Relaxed surfaces of Cu2CdSiSeS3 (Cm)

Miller indices refer to the conventional cell with roughly a = 7.8 Å, b = 7.8 Å, c = 6.5 Å, beta = 126.0°. A slab's termination, or an adsorbate's site, needn't be the most stable one. Unless it was free, the lattice is the bulk crystal's, which may come from another functional.

A (010) slab (3 Cd, 6 Cu, 9 S, 3 Se and 3 Si atoms), relaxed in r2SCAN+rVV10:
24
Lattice="6.4406 0 0 -1.7944 6.2625 0 0 0 25.8222" pbc="T T F"
S 2.291 0.811 7.105
Cu 0.331 0.492 7.831
Se 1.548 4.05 8.765
Si 3.021 0.057 8.885
S 5.11 0.671 9.122
Cd -0.679 3.065 9.445
S 2.068 0.801 10.699
Cu 2.096 3.117 10.933
Cu 4.606 6.218 10.856
S 4.279 3.98 11.233
Se 5.497 0.939 12.911
Si 5.381 3.218 12.911
S 1.042 3.71 12.911
Cd 1.255 6.252 12.911
S 4.279 3.98 14.589
Cu 2.096 3.117 14.889
Cu 4.606 6.218 14.966
S 2.068 0.801 15.123
Cd -0.679 3.065 16.377
S 5.11 0.671 16.7
Si 3.021 0.057 16.937
Se 1.548 4.05 17.057
Cu 0.331 0.492 17.991
S 2.291 0.811 18.718

A (001) slab (3 Cd, 6 Cu, 9 S, 3 Se and 3 Si atoms), relaxed in r2SCAN+rVV10 with the first 8 atoms held:
24
Lattice="5.5068 0 0 -0.0142 5.5068 0 0 0 28.6291" pbc="T T F"
Cu 1.401 1.508 12.363
Cu 3.988 4.102 12.363
S 2.888 0.216 13.529
S 5.284 2.618 13.529
Si 4.105 1.398 14.849
Cd 1.287 4.209 14.835
S 5.29 0.216 16.189
Se 2.841 2.659 16.267
Cu 0.669 1.036 7.851
Cu 4.458 4.835 7.851
S 0.115 3.065 8.237
S 2.428 5.384 8.237
Cd 4.124 1.38 9.638
Si 1.371 4.125 9.657
S 2.588 2.911 10.935
Se 0.147 5.346 11.143
Cu 1.208 1.371 17.598
Cu 4.125 4.295 17.598
S 0.087 2.992 18.7
S 2.501 5.412 18.7
Si 1.342 4.154 20.073
Cd 4.055 1.448 20.188
S 2.5 2.999 21.355
Se 0.114 5.379 21.494

A (11-2) slab (4 Cd, 8 Cu, 12 S, 4 Se and 4 Si atoms), relaxed in r2SCAN+rVV10 with the first 12 atoms held:
32
Lattice="5.5068 0 0 -2.6886 9.7828 0 0 0 25.8198" pbc="T T F"
Cd 1.415 2.507 10.772
S 2.934 4.508 11.121
Cu 1.518 6.218 11.641
S 2.633 8.21 11.775
Si 4.105 0.129 12.27
Se -0.138 1.948 12.807
Cu 4.106 4.016 13.013
S 0.223 5.575 13.416
Cd -1.287 7.615 13.684
S 0.231 9.617 14.033
Cu 1.504 1.544 14.553
S 2.618 3.536 14.686
S 3.032 5.112 7.544
S -2.306 9.269 7.837
Cu 1.376 3.884 8.089
Cd 1.878 7.302 8.323
S -0.333 2.904 8.891
Cu 4.51 0.557 9.098
Si 4.137 4.755 9.339
Se -0.158 6.634 9.863
Cu -1.626 8.727 9.915
S 2.856 0.411 10.539
Si 1.38 5.215 15.197
Se 2.593 7.108 15.695
Cu 1.155 9.093 16.073
S 0.14 0.852 16.278
Cd 4.231 3.058 16.686
Cu -0.906 6.842 16.846
S 0.293 4.969 16.993
Si 1.874 0.66 17.455
S -0.046 8.576 17.908
Se 2.598 2.359 18.607
